Relaxed surfaces of GaMg11Se8S4 (P1)

Miller indices refer to the conventional cell with roughly a = 10.9 Å, b = 10.8 Å, c = 14.3 Å, alpha = 122.8°, beta = 123.1°, gamma = 68.6°. A slab's termination, or an adsorbate's site, needn't be the most stable one. Unless it was free, the lattice is the bulk crystal's, which may come from another functional.

A (001) slab (2 Ga, 22 Mg, 8 S and 16 Se atoms), relaxed in r2SCAN with the first 20 atoms held:
48
Lattice="10.8656 0 0 4.0114 10.259 0 0 0 24.19" pbc="T T F"
Mg 7.195 3.814 10.028
Mg 4.987 7.124 10.007
Se 7.108 1.229 10.261
Se 13.469 8.037 10.28
S 5.076 4.809 10.581
Mg 8.899 7.239 11.226
Mg 2.582 0.429 11.332
Mg 11.156 3.978 11.269
S 8.868 4.802 11.589
Se 6.568 8.186 11.728
Se 11.041 1.367 11.769
Mg 6.408 0.535 12.611
Mg 4.19 4.162 12.692
Mg 12.678 7.614 12.677
S 10.363 8.362 12.862
Se 4.115 1.601 13.041
Se 12.675 5.062 13.04
Mg 8.067 4.352 13.86
Ga 10.318 0.824 14.025
Mg 5.673 7.713 14.051
Se 7.8 4.073 7.52
Se 5.458 7.609 7.506
S 10.211 0.788 7.681
Mg 7.647 6.518 7.666
Mg 10.078 3.13 7.821
Mg 5.49 10.07 7.908
Ga 3.991 3.772 8.366
Se 9.571 7.823 8.699
Se 12.055 4.311 8.848
S 3.201 1.055 9.01
Mg 11.828 6.76 8.981
Mg 5.312 0.044 9.066
Mg 9.481 0.32 9.937
Se 8.055 1.712 14.201
S 14.242 8.743 14.217
Se 5.72 5.192 14.37
Mg 11.714 4.315 15.444
Mg 9.453 7.785 15.361
Mg 3.135 0.935 15.468
S 0.803 1.803 15.504
Se 9.436 5.282 15.69
Se 7.138 8.719 15.771
Mg 6.72 0.966 16.325
Mg 13.143 7.798 16.277
Mg 4.543 4.305 16.423
S 4.737 2.04 16.947
Se 11.091 8.908 17.011
Se 2.485 5.468 17.078

A (001) slab (2 Ga, 22 Mg, 8 S and 16 Se atoms), relaxed in r2SCAN with the first 20 atoms held:
48
Lattice="10.8656 0 0 4.0114 10.259 0 0 0 24.4742" pbc="T T F"
Mg 5.646 10.168 10.145
Mg 10.412 3.264 10.175
Se 8.002 4.199 10.415
Se 5.625 7.609 10.374
S 10.243 0.816 10.485
Mg 12.009 6.803 11.347
Mg 5.451 0.11 11.431
Ga 3.998 3.241 11.396
Se 9.634 7.779 11.643
Se 12.157 4.266 11.767
S 3.131 0.669 11.853
Mg 9.462 0.3 12.744
Mg 4.987 7.124 12.835
Mg 7.195 3.814 12.857
Se 7.108 1.229 13.089
Se 13.469 8.037 13.108
S 5.076 4.809 13.41
Mg 11.156 3.978 14.098
Mg 8.899 7.239 14.055
Mg 2.582 0.429 14.161
Se 4.546 4.406 7.527
Se 2.321 0.488 7.746
Se 11.002 3.835 7.736
S 8.711 7.261 7.667
Mg 2.47 2.987 7.779
Mg 10.826 6.28 7.934
Mg 8.496 9.584 7.884
Mg 4.018 6.426 8.867
Se 6.318 0.687 8.987
S 12.69 7.472 8.994
Mg 5.957 3.235 9.269
Mg 12.55 9.856 9.388
Mg 8.007 6.717 9.937
S 8.855 4.779 14.342
Se 11.025 1.363 14.469
Se 6.553 8.181 14.485
Mg 6.204 0.457 15.505
Mg 12.463 7.434 15.532
Mg 4.055 4.065 15.642
S 10.281 8.346 15.65
Se 3.995 1.553 15.87
Se 12.574 4.967 15.909
Ga 9.795 0.461 16.297
Mg 7.723 4.074 16.361
Mg 5.301 7.393 16.508
S 14.139 8.671 17.01
Se 7.997 1.625 17.152
Se 5.712 5.115 17.375

A (1-10) slab (4 Ga, 44 Mg, 16 S and 32 Se atoms), relaxed in r2SCAN with the first 32 atoms held:
96
Lattice="13.7996 0 0 2.5622 14.1525 0 0 0 25.0047" pbc="T T F"
Mg 6.677 0.189 11.291
Mg 14.199 3.621 11.267
Se 10.569 6.761 11.323
Mg 8.068 7.201 11.325
Se 4.362 10.242 11.314
Mg 15.614 10.602 11.344
Se 8.018 12.054 11.344
Se 11.782 13.807 11.31
Se 13.022 1.267 11.433
Se 2.911 3.232 11.385
Se 6.873 4.97 11.444
Mg 4.341 5.39 11.421
Mg 5.498 12.525 11.401
Mg 10.457 1.876 11.483
Mg 11.909 8.96 11.511
Se 14.403 8.379 11.676
Se 13.38 4.734 13.328
Mg 10.96 5.308 13.408
S 4.019 6.719 13.377
Se 7.532 8.575 13.431
Mg 4.991 8.891 13.406
S 11.202 10.35 13.431
Se 15.026 12.148 13.429
Mg 12.389 12.488 13.411
S 4.735 13.856 13.437
Ga 13.669 0.106 13.465
Se 6.018 1.362 13.521
Mg 3.502 1.871 13.461
S 9.767 3.15 13.453
Mg 7.34 3.576 13.547
Mg 8.782 10.823 13.467
Ga 1.338 6.859 14.057
Ga 6.823 0.242 6.726
Se 8.113 11.936 7.037
Se 13.126 1.307 7.175
Se 6.956 5.025 7.207
Se 14.273 8.318 7.241
S 4.233 10.247 7.234
S 11.842 13.694 7.219
S 3.099 3.183 7.263
S 10.364 6.718 7.327
Mg 10.662 1.378 7.597
Mg 5.714 12.103 7.566
Mg 0.767 3.28 7.701
Mg 4.411 5.084 7.67
Mg 11.855 8.631 7.706
Mg 1.905 10.337 7.716
Ga 8.228 6.847 7.905
Mg 4.937 8.964 9.133
Mg 3.752 1.904 9.241
S 13.655 4.931 9.248
S 7.454 8.475 9.237
Mg 8.683 10.818 9.164
Mg 12.463 12.495 9.165
Mg 16.192 14.042 9.225
S 6.131 1.487 9.323
Se 9.965 3.153 9.302
Mg 11.23 5.356 9.269
Se 3.642 6.763 9.339
Se 4.941 13.838 9.283
Mg 7.416 3.505 9.377
Mg 14.86 7.109 9.438
Se 11.174 10.276 9.426
S 14.919 11.931 9.363
S 13.056 1.366 15.309
Mg 10.546 1.891 15.441
Se 4.231 10.345 15.427
S 7.959 12.105 15.424
Se 2.971 3.292 15.486
Mg 14.223 3.65 15.473
S 6.795 4.945 15.527
Mg 4.356 5.507 15.486
Se 10.502 6.814 15.453
Mg 5.527 12.556 15.511
Se 11.802 13.83 15.496
Mg 7.958 7.142 15.585
Mg 11.706 9.134 15.583
Mg 6.688 0.045 15.662
Mg 15.514 10.834 15.742
S 14.084 8.935 15.789
Mg 14.984 6.988 16.906
Mg 8.612 10.512 17.135
Mg 3.801 1.671 17.222
Mg 7.581 3.342 17.156
Mg 11.319 5.15 17.152
Mg 4.96 8.688 17.192
Mg 2.552 14.082 17.16
Mg 12.564 12.182 17.275
Se 10.021 3.079 17.621
Se 13.727 4.904 17.615
Se 3.584 6.692 17.606
Se 4.968 13.812 17.649
Se 7.367 8.44 17.703
Se 10.994 10.325 17.744
Se 6.197 1.367 17.786
Se 14.983 12.168 17.857

A (10-1) slab (4 Ga, 44 Mg, 16 S and 32 Se atoms), relaxed in r2SCAN with the first 53 atoms held:
96
Lattice="10.8656 0 0 3.7991 11.853 0 0 0 32.9415" pbc="T T F"
Mg 12.698 11.469 11.463
S 7.202 8.035 11.594
S 3.296 9.516 11.816
Mg 4.987 0.775 11.86
Se 10.367 10.622 12.121
Mg 1.143 2.263 12.178
Se 2.604 0.151 12.581
Mg 7.983 3.539 12.656
Se 9.634 1.593 12.947
Mg 4.021 4.788 13.145
Se 5.625 2.82 13.313
Mg 11.099 5.982 13.469
S 1.758 4.066 13.776
Ga 7.263 7.338 13.819
S 8.687 5.505 14.105
Mg 3.353 8.746 14.137
Se 5.03 6.76 14.576
Mg 10.393 9.956 14.565
Se 11.925 7.916 14.932
Mg 6.407 11.3 15.029
Se 7.986 9.172 15.241
Mg 9.462 0.723 15.395
S 7.142 0.108 15.732
Mg 5.646 1.978 15.741
Se 4.053 10.604 15.735
Mg 1.866 3.204 16.088
S 3.389 1.295 16.428
Mg 8.779 4.672 16.514
Se 10.341 2.669 16.867
Mg 5.012 6.04 17.103
Se 6.458 3.945 17.246
Mg 12 7.183 17.411
Se 2.654 5.13 17.6
Mg 8.1 8.556 17.827
Se 9.62 6.496 18.088
Mg 4.14 9.754 18.187
Ga 11.809 11.321 18.265
S 5.813 7.926 18.446
Mg 3.558 0.573 18.787
S 12.886 8.842 18.867
Se 9.102 10.562 19.047
Mg 10.395 1.964 19.371
Se 4.947 11.822 19.541
Mg 6.502 3.433 19.777
Mg 2.618 4.485 20.089
Se 8.066 1.548 20.216
Se 4.182 2.504 20.382
Mg 9.623 5.779 20.564
Mg 5.844 7.255 20.817
S 11.213 3.822 20.947
S 7.308 5.302 21.169
Mg 12.798 8.414 21.214
Se 3.513 6.408 21.474
Se 6.223 6.474 7.51
Mg 4.874 8.486 7.74
Ga 3.922 5.061 7.915
Se 13.309 8.035 7.875
Se 9.378 9.243 8.196
Mg 11.755 9.909 8.269
Mg 8.13 11.314 8.635
Se 5.662 10.684 8.736
S 8.822 0.224 9.015
Mg 0.302 0.789 8.983
Mg 7.2 2.001 9.337
S 4.933 1.543 9.5
Se 1.327 2.892 9.669
Mg 10.503 4.656 9.894
Mg 6.425 6.228 10.011
Se 8.056 4.202 10.152
Mg 2.615 7.57 10.425
Se 4.094 5.552 10.682
Mg 9.437 8.695 10.714
Se 11.096 6.786 11.029
Mg 5.63 9.964 11.312
Mg 8.835 9.916 21.492
Se 10.397 7.873 22.004
Mg 4.882 11.266 22.102
Se 6.495 9.254 22.274
Mg 8.057 0.797 22.619
Se 13.358 10.397 22.82
Mg 4.19 1.794 22.94
S 9.612 11.67 22.991
Ga 11.336 3.063 23.265
S 1.849 1.248 23.396
Mg 7.489 4.441 23.627
Mg 10.849 9.837 23.855
Mg 3.699 5.49 24.029
Se 9.161 2.509 24.06
Se 5.252 3.545 24.305
Mg 6.493 7.869 24.459
Se 12.175 4.799 24.631
Mg 10.566 6.739 24.666
Mg 13.578 8.903 25.016
Se 8.193 6.298 25.186
S 4.403 7.399 25.383
S 11.382 8.726 25.806

A (01-1) slab (4 Ga, 44 Mg, 16 S and 32 Se atoms), relaxed in r2SCAN with the first 53 atoms held:
96
Lattice="11.0154 0 0 -3.908 11.8285 0 0 0 32.7154" pbc="T T F"
Se 4.576 2.962 11.486
Mg 6.074 11.532 11.578
S 0.546 1.586 11.785
Mg 2.265 10.299 11.755
Mg -1.821 8.884 12.082
S 7.701 0.384 12.215
Se -0.175 10.861 12.446
Mg 5.253 7.548 12.626
Mg 1.42 6.25 12.964
Se 6.845 9.526 13.004
Se 2.917 8.317 13.306
Mg 8.385 5.005 13.352
Se -0.995 6.963 13.617
Ga 4.525 3.747 13.782
S 5.988 5.556 14.024
Mg 0.693 2.404 14.079
S 2.346 4.321 14.387
Mg 7.767 1.079 14.566
Se 9.33 3.112 14.778
Mg -0.183 11.575 14.898
Se 5.294 1.88 15.134
Mg 6.801 10.3 15.47
Se 1.375 0.45 15.586
Mg 2.923 9.148 15.765
Mg -0.992 7.852 16.028
S 0.582 9.73 16.31
Se 4.492 11.115 16.269
Mg 6.143 6.425 16.406
S 7.692 8.325 16.69
Mg 2.19 5.107 16.773
Se 3.766 7.079 17.058
Mg 9.359 3.828 17.245
Se -0.157 5.892 17.47
Mg 5.296 2.53 17.671
Se 6.947 4.498 17.89
Mg 1.393 1.239 18.029
Se 2.957 3.253 18.321
S 10.284 2.14 18.641
Mg 0.56 10.408 18.67
S 5.72 0.594 18.997
Ga 8.432 0.124 19.064
Mg 7.704 8.947 19.067
Se -1.831 10.988 19.411
Mg 3.742 7.549 19.587
Se 5.406 9.373 19.901
Mg -0.068 6.335 20.005
Se 1.381 8.428 20.154
Mg 6.789 5.131 20.371
Se 8.532 7.075 20.731
Mg 2.924 3.817 20.824
Mg 10.13 2.584 21
S 4.503 5.699 21.031
Mg 6.044 1.169 21.328
S 3.425 4.536 7.475
Mg 2.182 2.582 7.667
Ga 1.313 5.948 7.714
Se -0.242 3.089 7.776
Mg 9.143 1.273 8.085
Se 6.742 1.815 8.216
Se 2.965 0.354 8.605
Mg 1.541 11.579 8.553
Mg -2.498 10.222 8.9
Se 6.082 10.869 8.976
Mg 4.414 8.991 9.265
S 2.154 9.503 9.434
S -1.685 8.217 9.727
Mg 3.76 4.832 9.828
Mg 7.847 6.42 9.885
Se 5.375 6.845 10.113
Mg -0.091 3.529 10.349
Se 1.432 5.525 10.525
Mg 6.941 2.213 10.76
Se 8.497 4.233 10.903
Mg 2.85 1.03 11.202
S 0.645 4.474 21.427
Se 7.713 3.102 21.786
Mg -1.78 11.573 21.965
Se 3.701 1.789 22.21
Mg 5.433 10.097 22.334
Se 10.713 0.588 22.617
Mg 1.261 9.047 22.728
Se 3.023 11.041 22.702
Ga -2.465 7.902 23.136
S -1.054 9.698 23.241
Mg 4.75 6.585 23.465
Mg 8.208 1.129 23.607
S 6.417 8.415 23.698
Mg 0.809 5.438 23.843
Se 2.422 7.342 24.073
Mg 3.738 3.139 24.406
Mg 7.852 4.228 24.509
Se -1.572 6.187 24.497
Mg -0.125 2.007 24.88
Se 5.484 4.725 25.006
Se 1.579 3.598 25.488
S 8.664 2.214 25.589
